Relaxed point defects in Ba2TeMgO6 (Fm-3m)

Each is one defect in a periodic cell, named by the atoms that it adds and removes. Nearby atoms may have rearranged, and its site needn't be the most stable one. Unless it was free, the lattice is the bulk crystal's, which may come from another functional.

Ba in place of one O atom (Ba13Mg6O35Te6, charge +4), loosely relaxed in r2SCAN:
60
Lattice="8.1375 4.0687 -4.0687 4.0687 -8.1375 -4.0687 -4.0687 -4.0687 -8.1375" pbc="T T T"
Ba 6.009 -6.121 -14.195
O 2.107 -8.163 -12.204
O 5.974 -8.22 -12.195
Te 4.036 -8.126 -12.193
O 4.05 -6.214 -12.194
O 8.08 -6.067 -12.222
Mg 4.048 -4.147 -12.176
O 6.13 -4.116 -12.245
Te 8.062 -4.141 -12.211
O 4.246 -1.834 -12.226
O 4.114 -0.011 -10.365
O 4.062 -8.183 -10.265
O 8.067 -4.125 -10.284
O 0.038 -4.031 -10.298
Ba 1.988 -6.13 -10.168
Ba 6.073 -6.126 -10.188
Ba 2.004 -2.069 -10.172
O -0.054 -8.207 -10.101
O 4.085 -4.08 -10.066
Ba 1.96 -10.041 -10.041
Ba 6.032 -2.227 -10.012
Ba -1.367 -4.294 -8.379
Mg 4.058 -8.115 -8.161
O -0.07 -6.303 -8.158
O 2.181 -4.212 -8.233
Mg 8.051 -4.088 -8.157
O 10.064 -4.093 -8.183
Te 11.882 -4.073 -8.155
O 8.09 -1.975 -8.174
Te 8.062 -0.063 -8.159
O 6.143 -0.037 -8.168
O 1.892 -8.182 -8.12
O 8.132 -6.171 -8.143
O 4.097 -6.027 -8.128
Te 4.071 -4.096 -8.138
O 5.999 -4.052 -8.107
O 3.983 -2.16 -8.119
O -0.109 -1.956 -8.134
Mg 4.04 -0.027 -8.14
Mg 0.88 -3.334 -7.378
Ba 6.073 -5.921 -6.27
Ba 1.958 -6.162 -6.184
O 3.998 -4.076 -6.207
O 8.102 -0.047 -6.23
Ba 6.039 1.967 -6.176
Ba 6.096 -2.028 -6.068
O -0.147 -4.132 -6.045
O 8.124 -4.089 -5.985
O 4.089 0.031 -5.993
O 4.193 -8.151 -5.938
Ba 2.253 -1.76 -5.878
O 1.882 -4.141 -4.197
O 4.18 -6.304 -4.096
Mg 4.102 -4.109 -4.111
O -0.015 -2.188 -4.133
O 4.103 -1.909 -4.057
Te 4.11 0.054 -4.055
O 6.039 0.059 -4.071
O 2.148 0.005 -4.017
Ba 1.969 -2.356 -2.292

Ba in place of one O atom (Ba13Mg6O35Te6, charge +3, atomic moments summing to 0.8 μB), loosely relaxed in r2SCAN:
60
Lattice="8.1375 4.0687 -4.0687 4.0687 -8.1375 -4.0687 -4.0687 -4.0687 -8.1375" pbc="T T T"
Ba 6.039 -6.136 -14.219
O 2.113 -8.17 -12.205
O 5.97 -8.204 -12.17
Te 4.04 -8.12 -12.184
O 4.046 -6.207 -12.195
O 8.084 -6.056 -12.214
Mg 4.048 -4.101 -12.184
O 6.138 -4.113 -12.237
Te 8.067 -4.135 -12.208
O 4.124 -1.976 -12.224
O 4.049 -8.168 -10.253
O 8.077 -4.117 -10.278
O 0.043 -4.03 -10.317
O 4.027 -0.022 -10.253
Ba 1.986 -6.127 -10.172
Ba 6.078 -6.114 -10.192
Ba 2.029 -2.052 -10.194
Ba 1.927 -10.053 -10.056
O -0.062 -8.188 -10.096
O 4.098 -4.09 -10.061
Ba 6.015 -2.219 -10.027
Ba -1.317 -4.277 -8.372
O -0.057 -6.302 -8.15
O 8.137 -6.172 -8.151
O 2.193 -4.215 -8.243
Mg 8.105 -4.089 -8.158
O 10.147 -4.101 -8.173
O 8.096 -1.98 -8.177
Te 8.061 -0.065 -8.162
Mg 4.044 -0.019 -8.163
O 6.145 -0.046 -8.159
O 1.887 -8.182 -8.141
Mg 4.041 -8.119 -8.141
O 4.11 -6.021 -8.131
Te 4.082 -4.094 -8.139
O 6.016 -4.051 -8.106
Te 12 -4.082 -8.146
O 3.991 -2.164 -8.116
O -0.075 -1.955 -8.102
Mg 0.903 -3.361 -7.356
Ba 6.054 -5.928 -6.263
O 4.004 -4.065 -6.213
O 8.107 -0.057 -6.24
Ba 6.071 1.991 -6.153
Ba 2.001 -6.192 -6.147
Ba 6.102 -2.032 -6.07
O 4.114 -8.172 -6.048
O -0.156 -4.143 -6.042
O 8.129 -4.1 -5.977
O 4.09 0.027 -6.004
Ba 2.24 -1.749 -5.883
O 1.868 -4.112 -4.212
O -0.034 -2.192 -4.15
O 4.048 -6.193 -4.101
Mg 4.084 -4.12 -4.108
O 4.089 -1.918 -4.062
O 6.03 0.028 -4.082
Te 4.112 0.05 -4.067
O 2.154 0.012 -4.034
Ba 1.932 -2.341 -2.279

Mg in place of one O atom (Ba12Mg7O35Te6, charge +2), loosely relaxed in r2SCAN:
60
Lattice="8.1375 4.0687 -4.0687 4.0687 -8.1375 -4.0687 -4.0687 -4.0687 -8.1375" pbc="T T T"
Ba 6.115 -6.097 -14.239
O 2.127 -8.123 -12.212
Te 4.057 -8.14 -12.204
O 5.988 -8.145 -12.185
O 4.06 -6.199 -12.205
O 8.13 -5.946 -12.191
Mg 3.979 -4.156 -12.198
O 6.154 -4.042 -12.184
O 4.054 -2.086 -12.186
Mg 5.918 -2.148 -12.22
O 4.04 -8.129 -10.275
O -0.059 -4.063 -10.287
O 8.12 -3.978 -10.275
Ba 2.025 -6.089 -10.195
Ba 6.094 -6.082 -10.17
Ba 2.099 -1.999 -10.177
O 4.086 0.007 -10.171
Ba 2.016 -10.121 -10.142
O -0.052 -8.059 -10.057
O 4.1 -4.047 -10.028
Ba 6.104 -2.03 -9.677
Mg 4.035 -8.062 -8.174
O 1.886 -8.005 -8.161
O -0.289 -6.082 -8.156
Te -0.019 -8.109 -8.13
O 8.185 -6.155 -8.142
O 4.069 -6.007 -8.141
O 2.141 -4.096 -8.129
Te 4.064 -4.097 -8.101
O 6.023 -4.083 -8.066
Mg 8.208 -4.089 -8.089
O 10.372 -4.063 -8.131
Te -3.972 -4.013 -8.127
Mg 0.193 -4.019 -8.145
O 4.054 -2.148 -8.063
O -0.054 -1.966 -8.13
O 8.17 -1.929 -8.084
O 6.202 0.022 -8.068
Mg 4.037 0.072 -8.101
O 4.061 -4.095 -6.187
Ba 2.043 -1.994 -6.175
O 8.205 0.065 -6.229
O 4.086 -8.14 -6.092
Ba 2.069 -6.108 -6.067
Ba 6.113 -6.072 -6.137
Ba 6.159 2.072 -6.095
O -0.1 -4.101 -6.029
O 8.159 -4.071 -5.996
Ba 6.104 -2.029 -6.037
O 4.111 0.065 -6.026
O 1.933 -4.033 -4.167
O -0.025 -2.102 -4.155
O 2.15 0.058 -4.159
O 4.084 -6.119 -4.053
Mg 4.11 -4.082 -4.116
Te -0.003 -4.045 -4.083
O 4.083 -1.901 -4.14
Te 4.095 0.063 -4.111
O 6.008 0.005 -4.047
Ba 2.061 -1.979 -2.544

Mg in place of one O atom (Ba12Mg7O35Te6, charge +4), loosely relaxed in r2SCAN:
60
Lattice="8.1375 4.0687 -4.0687 4.0687 -8.1375 -4.0687 -4.0687 -4.0687 -8.1375" pbc="T T T"
Ba 6.04 -6.047 -14.199
O 2.121 -8.157 -12.208
Te 4.056 -8.158 -12.222
O 6.004 -8.146 -12.24
O 4.037 -6.227 -12.214
O 8.174 -5.99 -12.206
Mg 3.933 -4.252 -12.175
O 6.153 -4.175 -12.192
Te 8.143 -4.087 -12.192
Mg 5.916 -2.343 -12.231
O 4.138 -1.835 -12.164
O 4.277 0.031 -10.357
O 4.069 -8.14 -10.299
O -0.048 -4.057 -10.275
O 8.109 -3.993 -10.285
Ba 2.03 -6.106 -10.196
Ba 6.092 -6.102 -10.168
Ba 2.065 -10.085 -10.128
O 4.111 -4.028 -10.069
Ba 2.026 -2.052 -10.134
O -0.024 -8.071 -10.04
Ba 6.148 -2.006 -9.678
Mg 4.082 -8.059 -8.25
O 2.149 -4.098 -8.16
Mg 0.213 -4.019 -8.154
O 1.917 -8.003 -8.115
O 8.162 -6.159 -8.143
O -0.339 -6.087 -8.137
O 4.075 -6.007 -8.141
Te 4.07 -4.085 -8.13
O 6.016 -4.066 -8.083
Mg 8.107 -4.095 -8.082
O 10.166 -4.045 -8.144
Te 11.993 -3.979 -8.121
O 4.049 -2.127 -8.107
O -0.043 -1.983 -8.144
O 8.162 -1.892 -8.056
O 6.204 0.044 -8.065
Mg 4.039 0.046 -8.047
Ba 6.13 -6.034 -6.16
O 4.051 -4.081 -6.208
Ba 2.054 -1.996 -6.177
O 8.21 0.113 -6.179
Ba 1.994 -6.024 -6.122
Ba 6.096 2.028 -6.123
O -0.073 -4.072 -6.012
O 8.143 -4.078 -6.005
Ba 6.088 -2.035 -6.043
O 4.108 0.061 -6.013
O 4.303 -8.138 -5.878
O 4.121 -6.189 -4.065
Mg 4.123 -4.054 -4.134
Te 0.006 -4.016 -4.053
O 1.948 -4.04 -4.142
O -0.014 -2.071 -4.11
O 4.116 -1.891 -4.131
O 2.143 0.04 -4.138
Te 4.095 0.069 -4.1
O 6.019 0.057 -4.046
Ba 2.123 -1.985 -2.54

Mg in place of one O atom (Ba12Mg7O35Te6, charge +3, atomic moments summing to 0.7 μB), loosely relaxed in r2SCAN:
60
Lattice="8.1375 4.0687 -4.0687 4.0687 -8.1375 -4.0687 -4.0687 -4.0687 -8.1375" pbc="T T T"
Ba 6.077 -6.073 -14.216
O 2.124 -8.139 -12.209
Te 4.056 -8.145 -12.21
O 5.995 -8.143 -12.21
O 4.045 -6.208 -12.208
O 8.161 -5.968 -12.198
Mg 3.953 -4.197 -12.185
O 6.154 -4.121 -12.189
Te 8.134 -4.064 -12.197
Mg 5.915 -2.267 -12.228
O 4.081 -1.98 -12.171
O 4.052 -8.134 -10.283
O -0.052 -4.057 -10.283
O 8.114 -3.984 -10.282
Ba 2.03 -6.096 -10.197
Ba 6.093 -6.094 -10.172
Ba 2.056 -2.024 -10.151
O 4.134 0.007 -10.238
Ba 2.041 -10.103 -10.137
O -0.036 -8.064 -10.049
O 4.107 -4.037 -10.049
Ba 6.132 -2.016 -9.678
Mg 4.06 -8.062 -8.202
O 1.903 -8 -8.138
O 8.173 -6.155 -8.144
O -0.319 -6.086 -8.148
O 4.077 -6.007 -8.14
O 2.149 -4.098 -8.145
Te 4.071 -4.089 -8.115
O 6.024 -4.074 -8.076
Mg 8.17 -4.089 -8.087
O 10.281 -4.054 -8.135
Mg 0.206 -4.019 -8.148
Te 12.156 -4.006 -8.123
O 4.053 -2.137 -8.085
O -0.047 -1.972 -8.136
O 8.171 -1.908 -8.068
O 6.207 0.034 -8.069
Mg 4.041 0.059 -8.083
O 4.059 -4.087 -6.198
Ba 2.05 -1.994 -6.179
O 8.211 0.096 -6.204
Ba 2.034 -6.066 -6.092
Ba 6.122 -6.051 -6.147
Ba 6.124 2.05 -6.113
O 4.148 -8.146 -6.011
O -0.082 -4.086 -6.02
O 8.149 -4.074 -5.998
Ba 6.099 -2.033 -6.043
O 4.111 0.063 -6.023
O 1.945 -4.033 -4.153
O 4.096 -6.151 -4.059
Mg 4.119 -4.07 -4.124
Te 0.006 -4.028 -4.067
O -0.015 -2.085 -4.136
O 4.102 -1.893 -4.137
O 2.149 0.05 -4.149
Te 4.098 0.069 -4.109
O 6.016 0.035 -4.048
Ba 2.097 -1.975 -2.542

Mg in place of one Te atom (Ba12Mg7O36Te5, charge -4), loosely relaxed in r2SCAN:
60
Lattice="8.1375 4.0687 -4.0687 4.0687 -8.1375 -4.0687 -4.0687 -4.0687 -8.1375" pbc="T T T"
Ba 6.229 -6.217 -14.366
O 2.141 -8.084 -12.179
Te 4.069 -8.124 -12.19
O 5.998 -8.111 -12.154
O 4.072 -6.183 -12.179
O 8.141 -5.993 -12.175
Mg 4.093 -4.066 -12.229
O 6.211 -4.092 -12.204
O 4.067 -2.103 -12.209
Mg 4.069 -0.007 -12.207
Ba 1.912 -10.296 -10.284
O 0.025 -4.095 -10.298
O 8.112 -4.067 -10.276
Ba 2.151 -1.903 -10.301
Ba 5.994 -1.905 -10.3
O 4.067 -8.109 -10.25
Ba 6.122 -6.085 -10.166
O -0.004 -8.106 -10.06
Ba 2.016 -6.099 -10.15
O 4.072 -4.09 -10.064
O 4.067 0.002 -10.101
O 1.928 -8.137 -8.16
O 8.114 -6.23 -8.163
O 4.067 -5.996 -8.157
Mg 4.046 -8.162 -8.133
Te 0.001 -8.135 -8.134
O 0.026 -6.209 -8.133
O -1.957 -4.066 -8.141
Mg 0.012 -4.074 -8.132
O 2.131 -4.064 -8.141
Te 4.069 -4.069 -8.136
O 6.007 -4.072 -8.133
Mg 8.126 -4.065 -8.14
O 10.095 -4.073 -8.133
O 4.073 -2.142 -8.116
O 0.023 -1.908 -8.111
O 8.112 -1.928 -8.139
Mg 4.092 0.023 -8.139
O 6.211 -0.001 -8.112
O 4.072 -8.141 -6.17
O 4.067 -4.046 -6.209
O 8.142 -0.031 -6.213
Ba 2.014 -2.054 -6.108
Ba 6.122 -2.04 -6.122
Ba 2.146 -6.232 -5.973
Ba 5.986 -6.235 -5.971
O 0.026 -4.071 -5.997
O 8.114 -4.042 -5.975
O 4.072 -0.028 -6.022
Ba 6.226 2.159 -5.991
O 4.073 -6.031 -4.065
Te 0.001 -4.071 -4.071
O 1.927 -4.044 -4.069
O -0.003 -2.145 -4.097
O 4.067 -1.955 -4.095
O 5.998 -0.052 -4.095
O 2.141 -0.027 -4.119
Te 4.069 -0.014 -4.081
Mg 4.046 -4.07 -4.044
Ba 1.914 -1.922 -1.91

Mg in place of one Te atom (Ba12Mg7O36Te5, charge -3, atomic moments summing to 0.9 μB), loosely relaxed in r2SCAN:
60
Lattice="8.1375 4.0687 -4.0687 4.0687 -8.1375 -4.0687 -4.0687 -4.0687 -8.1375" pbc="T T T"
Ba 6.217 -6.205 -14.353
O 2.14 -8.099 -12.191
Te 4.069 -8.122 -12.191
O 5.999 -8.123 -12.168
O 4.075 -6.186 -12.189
O 8.142 -6.004 -12.189
Mg 4.091 -4.077 -12.216
O 6.21 -4.092 -12.206
O 4.069 -2.089 -12.202
Mg 4.07 -0.003 -12.205
Ba 1.926 -10.279 -10.27
O 4.066 -8.12 -10.254
O 0.018 -4.085 -10.292
O 8.12 -4.073 -10.28
Ba 2.126 -1.936 -10.269
Ba 6.021 -1.937 -10.269
Ba 2.021 -6.108 -10.165
Ba 6.116 -6.096 -10.173
O -0.006 -8.121 -10.073
O 4.071 -4.086 -10.063
O 4.07 -0.004 -10.116
O 1.926 -8.138 -8.16
O 8.121 -6.225 -8.153
O 4.064 -5.996 -8.153
Te 0 -8.143 -8.143
Mg 4.046 -8.148 -8.144
O 0.018 -6.211 -8.14
O -1.967 -4.065 -8.139
Mg 0.023 -4.072 -8.131
O 2.131 -4.065 -8.14
Te 4.07 -4.069 -8.136
O 6.008 -4.073 -8.134
Mg 8.116 -4.066 -8.142
O 10.106 -4.072 -8.134
O 4.072 -2.142 -8.12
O 0.019 -1.912 -8.12
O 8.121 -1.927 -8.132
Mg 4.092 0.01 -8.129
O 6.212 0 -8.112
O 4.069 -8.133 -6.156
O 4.065 -4.051 -6.209
O 8.144 -0.018 -6.2
Ba 2.022 -2.041 -6.097
Ba 6.116 -2.034 -6.109
Ba 2.116 -6.2 -6.004
Ba 6.014 -6.199 -6.005
O 0.019 -4.065 -5.993
O 8.122 -4.052 -5.981
O 4.074 -0.017 -6.019
Ba 6.212 2.143 -6.003
O 4.069 -6.047 -4.072
Te 0.003 -4.063 -4.061
Mg 4.048 -4.059 -4.057
O 1.929 -4.046 -4.067
O -0.005 -2.133 -4.083
O 4.064 -1.951 -4.084
O 2.139 -0.014 -4.104
Te 4.068 -0.015 -4.082
O 5.998 -0.038 -4.082
Ba 1.923 -1.933 -1.921

Te in place of one O atom (Ba12Mg6O35Te7, charge +2), loosely relaxed in r2SCAN:
60
Lattice="8.1375 4.0687 -4.0687 4.0687 -8.1375 -4.0687 -4.0687 -4.0687 -8.1375" pbc="T T T"
Ba 5.987 -6.032 -14.169
O 2.125 -8.215 -12.207
Te 4.057 -8.201 -12.205
O 5.982 -8.217 -12.174
O 4.05 -6.262 -12.193
O 8.126 -6.014 -12.207
Mg 4.11 -4.164 -12.189
O 6.164 -4.097 -12.199
Te 8.091 -4.079 -12.206
O 4.516 -1.728 -12.189
O 4.052 -8.196 -10.267
O 0.121 -4.096 -10.31
O 8.114 -4.112 -10.272
O 3.722 0.108 -10.285
Ba 2.074 -6.159 -10.209
Ba 6.114 -6.192 -10.179
Ba 2.089 -2.037 -10.183
O -0.027 -8.138 -10.076
O 4.125 -4.116 -10.053
Ba 2.007 -10.032 -10.034
Ba 6.167 -2.331 -9.862
Mg 0.433 -3.99 -8.344
O 10.072 -4.193 -8.204
O -0.029 -2.033 -8.157
Mg 4.047 -0.012 -8.165
O 6.181 -0.021 -8.211
O 1.897 -8.107 -8.143
Mg 4.06 -8.125 -8.123
O -0.058 -6.208 -8.141
O 8.142 -6.225 -8.138
O 4.092 -6.05 -8.136
O 6.051 -4.177 -8.05
Mg 8.101 -4.154 -8.082
O 2.233 -4.115 -8.147
Te 4.115 -4.13 -8.108
Te 11.866 -3.824 -8.146
O 4.108 -2.187 -8.125
O 8.155 -1.937 -8.104
Te -1.986 -4.375 -7.906
Ba 1.928 -6.052 -6.17
Ba 6.108 -6.093 -6.18
O 4.079 -4.106 -6.197
O 8.097 0.036 -6.213
Ba 6.066 2.01 -6.164
Ba 2.059 -2.029 -6.093
Ba 6.121 -2.036 -6.078
O 3.895 -8.052 -5.99
O 8.146 -4.122 -5.991
O 0.077 -4.028 -6.018
O 4.105 -0.008 -6.019
O 3.783 -6.036 -4.086
Te -0.022 -4.055 -4.095
O 1.912 -4.038 -4.083
Mg 4.072 -4.044 -4.113
O -0.049 -2.105 -4.071
O 4.154 -1.944 -4.099
Te 4.129 -0.004 -4.09
O 6.089 0.052 -4.098
O 2.175 -0.043 -4.049
Ba 2.071 -2.163 -2.267

Te in place of one O atom (Ba12Mg6O35Te7, charge +4), loosely relaxed in r2SCAN:
60
Lattice="8.1375 4.0687 -4.0687 4.0687 -8.1375 -4.0687 -4.0687 -4.0687 -8.1375" pbc="T T T"
Ba 6.072 -6.091 -14.196
O 5.884 -8.189 -12.262
Te 3.969 -8.026 -12.262
O 2.057 -8.115 -12.248
O 3.995 -6.14 -12.228
O 8.125 -6.066 -12.189
Mg 4.079 -4.081 -12.188
O 6.195 -4.12 -12.193
Te 8.12 -4.143 -12.181
O 4.253 -1.895 -12.201
O 3.99 -8.167 -10.345
O 4.254 -0.007 -10.314
Ba 1.986 -6.099 -10.221
Ba 6.038 -6.087 -10.224
O 8.158 -4.093 -10.248
O -0.131 -3.998 -10.236
Ba 2.003 -2.019 -10.188
O -0.004 -8.178 -10.058
O 4.036 -4.027 -10.126
Ba 6.107 -2.11 -10.1
Ba 1.987 -10.075 -10.011
Te -0.983 -3.671 -8.538
O 2.136 -3.946 -8.26
Mg 4.043 -8.147 -8.185
O 8.05 -6.176 -8.151
O 3.955 -5.958 -8.179
Te 4.028 -4.003 -8.206
O 5.961 -4.004 -8.205
O 4.038 -2.083 -8.182
O -0.132 -1.973 -8.21
O 1.936 -8.158 -8.095
O -0.039 -6.3 -8.149
Mg 8.074 -4.061 -8.149
O 10.252 -4.128 -8.08
Te 12.13 -4.094 -8.115
O 8.157 -1.96 -8.116
Mg 4.079 -0.019 -8.128
O 6.194 -0.016 -8.087
Te 8.12 -0.028 -8.065
Mg 0.802 -4.825 -7.381
Ba 5.887 -5.815 -6.392
O 3.956 -4.029 -6.251
Ba 1.987 -1.986 -6.108
Ba 6.038 -1.984 -6.119
O 3.994 0.02 -6.069
O 8.126 -0.02 -6.143
Ba 6.072 1.987 -6.117
O 4.127 -8.15 -5.958
O 8.049 -4.058 -6.033
Ba 2.203 -6.349 -5.862
O -0.042 -4.059 -5.908
Te 3.968 0.053 -4.182
O 4.127 -6.251 -4.059
O 1.936 -4.115 -4.052
Mg 4.043 -4.023 -4.062
O 2.056 0.041 -4.092
O -0.004 -2.151 -4.031
O 3.99 -1.864 -4.041
O 5.884 0.055 -4.02
Ba 1.987 -2.198 -2.133

Te in place of one O atom (Ba12Mg6O35Te7, charge +6), loosely relaxed in r2SCAN:
60
Lattice="8.1375 4.0687 -4.0687 4.0687 -8.1375 -4.0687 -4.0687 -4.0687 -8.1375" pbc="T T T"
Ba 6.016 -6.037 -14.162
O 2.091 -8.156 -12.279
Te 4.035 -8.072 -12.262
O 5.943 -8.148 -12.252
O 4.027 -6.146 -12.29
Mg 4.047 -3.992 -12.255
O 8.074 -5.994 -12.2
Te 8.04 -4.105 -12.18
O 6.14 -3.987 -12.182
O 4.146 -1.857 -12.174
Ba 1.982 -6.044 -10.708
O 3.99 -8.109 -10.341
O 8.095 -4.012 -10.267
O 4.167 0.015 -10.303
Ba 6.022 -6.09 -10.203
O -0.063 -4.045 -10.212
Ba 1.969 -2.01 -10.2
Ba 1.956 -10.054 -10.101
Ba 6.052 -2.052 -10.102
O -0.035 -8.064 -10.035
O 3.908 -4.063 -10.033
Mg 4.09 -8.192 -8.181
Mg 1.994 -6.172 -8.161
O 6.137 0.054 -8.157
O 1.901 -8.065 -8.11
O 8.037 -6.165 -8.127
O 0.056 -6.15 -8.109
O 3.878 -5.961 -8.135
O 1.776 -4.194 -8.136
O 5.947 -4.064 -8.14
Mg 8.016 -4.1 -8.105
O 10.127 -4.066 -8.059
Te 11.984 -4.062 -8.089
Te -0.145 -3.989 -8.132
Te 4.077 -4.011 -8.141
O 3.924 -2.131 -8.149
O -0.041 -2.024 -8.147
O 8.049 -1.866 -8.091
Mg 4.006 0.045 -8.12
Te 8.043 0.074 -8.058
Ba 6.004 -6.028 -6.16
O 3.902 -4.069 -6.245
Ba 6.041 -1.963 -6.163
O 8.059 0.083 -6.162
O -0.052 -4.033 -6.063
Ba 1.998 -1.955 -6.075
Ba 6.009 2.058 -6.115
O 8.076 -4.099 -6.019
O 3.978 0.06 -6.049
O 4.115 -8.092 -5.895
Ba 1.922 -6.04 -5.601
Te 3.976 0.076 -4.152
Mg 4.021 -4.006 -4.062
O -0.063 -2.088 -4.084
O 3.986 -1.869 -4.111
O 2.059 0.047 -4.054
O 5.918 0.088 -4.111
O 4.109 -6.232 -4.015
O 1.857 -4.005 -4.027
Ba 1.984 -2.045 -2.083

Te in place of one O atom (Ba12Mg6O35Te7, charge +3, atomic moments summing to 0.8 μB), loosely relaxed in r2SCAN:
60
Lattice="8.1375 4.0687 -4.0687 4.0687 -8.1375 -4.0687 -4.0687 -4.0687 -8.1375" pbc="T T T"
Ba 6.094 -6.117 -14.21
O 5.902 -8.159 -12.236
O 2.072 -8.139 -12.244
Te 3.987 -8.046 -12.245
O 3.994 -6.151 -12.225
O 8.129 -6.061 -12.175
Mg 4.063 -4.077 -12.195
O 6.196 -4.123 -12.187
Te 8.123 -4.143 -12.174
O 4.117 -1.98 -12.201
Te 4.064 -0.037 -12.171
O 3.996 -8.15 -10.317
O -0.02 -4.096 -10.255
Ba 1.993 -6.115 -10.216
Ba 6.046 -6.093 -10.222
O 8.153 -4.093 -10.243
Ba 2.018 -2 -10.208
O 4.117 -0.007 -10.228
O 4.022 -4.024 -10.134
Ba 6.081 -2.082 -10.127
Ba 1.983 -10.099 -10.011
O -0.002 -8.183 -10.049
Te -1.022 -3.572 -8.638
O 2.122 -3.953 -8.255
Mg 4.046 -8.161 -8.154
O 3.958 -5.942 -8.202
Mg 8.106 -4.052 -8.157
Te 4.007 -3.983 -8.225
O 5.953 -3.966 -8.243
O 4.022 -2.075 -8.184
O 1.934 -8.172 -8.105
O -0.042 -6.309 -8.148
O 8.063 -6.183 -8.136
O 10.291 -4.103 -8.105
O -0.023 -1.954 -8.114
O 8.153 -1.965 -8.115
Mg 4.063 -0.013 -8.131
O 6.195 -0.022 -8.085
Te 8.123 -0.035 -8.066
Mg 0.719 -4.783 -7.425
Ba 5.867 -5.771 -6.437
O 3.958 -4.007 -6.266
Ba 1.992 -1.992 -6.093
Ba 6.046 -1.986 -6.116
O 3.994 0.016 -6.058
O 8.129 -0.033 -6.147
Ba 6.093 2.002 -6.092
O 4.104 -8.148 -6.009
O 8.062 -4.072 -6.026
Ba 2.201 -6.327 -5.882
O -0.043 -4.06 -5.899
Te 3.987 0.036 -4.162
O 4.104 -6.2 -4.061
O 3.995 -1.892 -4.059
O 2.072 0.035 -4.068
O 5.902 0.027 -4.05
O 1.934 -4.104 -4.036
Mg 4.045 -4.055 -4.047
O -0.002 -2.159 -4.025
Ba 1.983 -2.197 -2.109

Te in place of one O atom (Ba12Mg6O35Te7, charge +1, atomic moments summing to 0.7 μB), loosely relaxed in r2SCAN:
60
Lattice="8.1375 4.0687 -4.0687 4.0687 -8.1375 -4.0687 -4.0687 -4.0687 -8.1375" pbc="T T T"
Ba 6.042 -6.067 -14.212
O 2.157 -8.196 -12.191
Te 4.099 -8.149 -12.198
O 6.026 -8.131 -12.172
O 4.071 -6.211 -12.198
O 8.099 -5.989 -12.225
Te 8.101 -4.053 -12.218
Mg 4.05 -4.048 -12.212
O 6.166 -4.014 -12.228
O 3.856 -1.943 -12.241
O 4.081 -8.151 -10.254
O 0.102 -4.09 -10.298
O 8.098 -4.09 -10.284
O 3.813 0.025 -10.277
Ba 6.118 -6.161 -10.185
Ba 2.073 -6.147 -10.208
Ba 2.073 -2.032 -10.195
O -0.02 -8.137 -10.092
Ba 2.024 -10.005 -10.035
O 4.122 -4.122 -10.036
Ba 6.111 -2.296 -9.924
Mg 0.485 -3.914 -8.34
O 0.058 -6.196 -8.18
O 10.046 -4.054 -8.19
Te 11.894 -4.05 -8.17
Mg 4.048 -0.009 -8.178
O 6.171 0.004 -8.215
Te 8.11 -0.001 -8.164
O 1.911 -8.135 -8.142
Mg 4.075 -8.129 -8.106
O 8.151 -6.233 -8.143
O 4.113 -6.049 -8.116
O 6.064 -4.163 -8.057
O 2.264 -4.12 -8.115
Te 4.136 -4.131 -8.094
Mg 8.097 -4.122 -8.099
O 4.117 -2.19 -8.104
O 0.104 -1.936 -8.14
O 8.106 -1.938 -8.127
Te -1.869 -4.266 -7.921
Ba 6.123 -6.069 -6.158
O 4.106 -4.11 -6.176
O 8.09 0.005 -6.229
Ba 6.046 1.992 -6.15
Ba 1.973 -6.085 -6.134
Ba 2.071 -2.022 -6.078
Ba 6.118 -2.039 -6.066
O 3.912 -8.133 -6.034
O 8.156 -4.083 -5.99
O 0.092 -4.034 -6.01
O 4.078 -0.024 -6.017
O 3.906 -6.186 -4.086
O 1.921 -4.073 -4.061
Mg 4.067 -4.11 -4.091
O -0.023 -2.123 -4.074
O 4.088 -1.968 -4.079
Te 4.102 -0.025 -4.081
O 6.03 -0.043 -4.094
O 2.159 -0.035 -4.038
Ba 2.02 -2.165 -2.203

Te in place of one O atom (Ba12Mg6O35Te7, charge +5, atomic moments summing to 0.8 μB), loosely relaxed in r2SCAN:
60
Lattice="8.1375 4.0687 -4.0687 4.0687 -8.1375 -4.0687 -4.0687 -4.0687 -8.1375" pbc="T T T"
Te 8.074 -8.126 -16.232
Ba 6.052 -6.069 -14.18
O 2.093 -8.143 -12.284
Te 4.031 -8.068 -12.255
O 4.03 -6.143 -12.283
Mg 4.049 -3.991 -12.256
O 5.934 -8.149 -12.227
O 8.081 -5.989 -12.188
Te 8.04 -4.103 -12.178
O 6.144 -3.994 -12.175
O 4.066 -1.936 -12.185
Ba 1.976 -6.052 -10.693
O 3.976 -8.111 -10.333
O 8.098 -4.009 -10.263
Ba 6.024 -6.087 -10.199
O -0.072 -4.043 -10.223
Ba 2.008 -1.974 -10.234
O 4.072 0.013 -10.215
Ba 1.931 -10.069 -10.108
Ba 6.029 -2.041 -10.115
O -0.046 -8.055 -10.032
O 3.919 -4.063 -10.037
O 6.144 0.042 -8.154
Mg 4.078 -8.192 -8.137
O 1.89 -8.058 -8.13
Mg 1.99 -6.162 -8.137
O 8.041 -6.163 -8.131
O 0.051 -6.149 -8.111
O 3.875 -5.959 -8.148
O 1.801 -4.186 -8.147
O 5.949 -4.066 -8.141
Mg 8.054 -4.095 -8.105
O 10.232 -4.059 -8.061
Te -0.133 -3.978 -8.138
Te 4.075 -4.011 -8.146
O 3.929 -2.132 -8.144
O -0.049 -2.012 -8.148
O 8.05 -1.88 -8.1
Mg 4.011 0.045 -8.132
Te 8.047 0.063 -8.066
O 3.905 -4.068 -6.252
Ba 5.98 -6.035 -6.151
Ba 6.044 -1.969 -6.162
O 8.063 0.064 -6.17
O -0.056 -4.035 -6.063
Ba 1.992 -1.958 -6.069
O 3.98 0.055 -6.053
Ba 6.047 2.085 -6.086
O 4.015 -8.071 -6.002
O 8.083 -4.095 -6.018
Ba 1.968 -6.085 -5.58
Te 3.977 0.073 -4.154
Mg 4.009 -4.028 -4.054
O -0.068 -2.096 -4.092
O 3.978 -1.875 -4.108
O 2.061 0.05 -4.067
O 5.911 0.069 -4.111
O 4.051 -6.127 -4.004
O 1.852 -4 -4.032
Ba 1.955 -2.041 -2.073
